Relaxed crystal structures

RbLiMoO4 (Cc), relaxed in r2SCAN:
{"group": "Cc", "cell": {"a": 9.718, "b": 5.67, "c": 10.034, "beta": 111.04}, "sites": [["Rb", "4a", 0, 0.2191, 0], ["Li", "4a", 0.1193, 0.2404, 0.3707], ["Mo", "4a", 0.2444, 0.2499, 0.7468], ["O", "4a", 0.1154, 0.0592, 0.7784], ["O", "4a", 0.2023, 0.4548, 0.2742], ["O", "4a", 0.2358, 0.2119, 0.5692], ["O", "4a", 0.4244, 0.185, 0.8659]]}

LiBaTaO4 (P4/nmm), relaxed in r2SCAN:
{"group": "P4/nmm", "origin": 2, "cell": {"a": 3.997, "c": 11.747}, "sites": [["Li", "2a", 0.75, 0.25, 0], ["Ta", "2c", 0.25, 0.25, 0.2037], ["Ba", "2c", 0.75, 0.75, 0.381], ["O", "2c", 0.25, 0.25, 0.0447], ["O", "4f", 0.75, 0.25, 0.2158], ["O", "2c", 0.25, 0.25, 0.384]]}

LiBaNbO4 (P4/nmm), relaxed in r2SCAN:
{"group": "P4/nmm", "origin": 2, "cell": {"a": 4.015, "c": 11.608}, "sites": [["Li", "2a", 0.75, 0.25, 0], ["Nb", "2c", 0.25, 0.25, 0.2018], ["Ba", "2c", 0.75, 0.75, 0.3789], ["O", "2c", 0.25, 0.25, 0.0416], ["O", "4f", 0.75, 0.25, 0.2131], ["O", "2c", 0.25, 0.25, 0.3839]]}

LiAcHfO4 (P4/nmm), relaxed in r2SCAN:
{"group": "P4/nmm", "origin": 2, "cell": {"a": 3.903, "c": 13.042}, "sites": [["Li", "2a", 0.75, 0.25, 0], ["Hf", "2c", 0.25, 0.25, 0.2038], ["Ac", "2c", 0.75, 0.75, 0.3847], ["O", "2c", 0.25, 0.25, 0.0556], ["O", "4f", 0.75, 0.25, 0.2495], ["O", "2c", 0.25, 0.25, 0.4235]]}

LiAcZrO4 (P4/nmm), relaxed in r2SCAN:
{"group": "P4/nmm", "origin": 2, "cell": {"a": 3.917, "c": 13.104}, "sites": [["Li", "2a", 0.75, 0.25, 0], ["Zr", "2c", 0.25, 0.25, 0.204], ["Ac", "2c", 0.75, 0.75, 0.3855], ["O", "2c", 0.25, 0.25, 0.0551], ["O", "4f", 0.75, 0.25, 0.2513], ["O", "2c", 0.25, 0.25, 0.4245]]}

LiAcZrO4 (P4/nmm), relaxed in PBEsol:
{"group": "P4/nmm", "origin": 2, "cell": {"a": 3.896, "c": 13.005}, "sites": [["Li", "2a", 0.75, 0.25, 0], ["Zr", "2c", 0.25, 0.25, 0.2053], ["Ac", "2c", 0.75, 0.75, 0.386], ["O", "2c", 0.25, 0.25, 0.0555], ["O", "4f", 0.75, 0.25, 0.253], ["O", "2c", 0.25, 0.25, 0.4244]]}

LiScZrO4 (Imma), relaxed in r2SCAN:
{"group": "Imma", "cell": {"a": 6.378, "b": 6.219, "c": 8.904}, "sites": [["Li", "4e", 0, 0.25, 0.1207], ["Sc", "4b", 0, 0, 0.5], ["Zr", "4d", 0.25, 0.25, 0.75], ["O", "8h", 0, 0.9735, 0.2604], ["O", "8i", 0.2776, 0.25, 0.9837]]}

LiInSnO4 (Imma), relaxed in r2SCAN:
{"group": "Imma", "cell": {"a": 6.255, "b": 6.362, "c": 8.957}, "sites": [["Li", "4e", 0, 0.25, 0.1118], ["In", "4b", 0, 0, 0.5], ["Sn", "4d", 0.25, 0.25, 0.75], ["O", "8h", 0, 0.9708, 0.2547], ["O", "8i", 0.2654, 0.25, 0.9805]]}

LiScSnO4 (Imma), relaxed in r2SCAN:
{"group": "Imma", "cell": {"a": 6.228, "b": 6.248, "c": 8.816}, "sites": [["Li", "4e", 0, 0.25, 0.1138], ["Sc", "4b", 0, 0, 0.5], ["Sn", "4d", 0.25, 0.25, 0.75], ["O", "8h", 0, 0.974, 0.2568], ["O", "8i", 0.2738, 0.25, 0.9838]]}

LiPbAcO4 (P4/nmm), relaxed in r2SCAN:
{"group": "P4/nmm", "origin": 2, "cell": {"a": 3.916, "c": 13.763}, "sites": [["Li", "2a", 0.75, 0.25, 0], ["Pb", "2c", 0.25, 0.25, 0.2006], ["Ac", "2c", 0.75, 0.75, 0.3899], ["O", "2c", 0.25, 0.25, 0.0502], ["O", "4f", 0.75, 0.25, 0.2601], ["O", "2c", 0.25, 0.25, 0.4295]]}
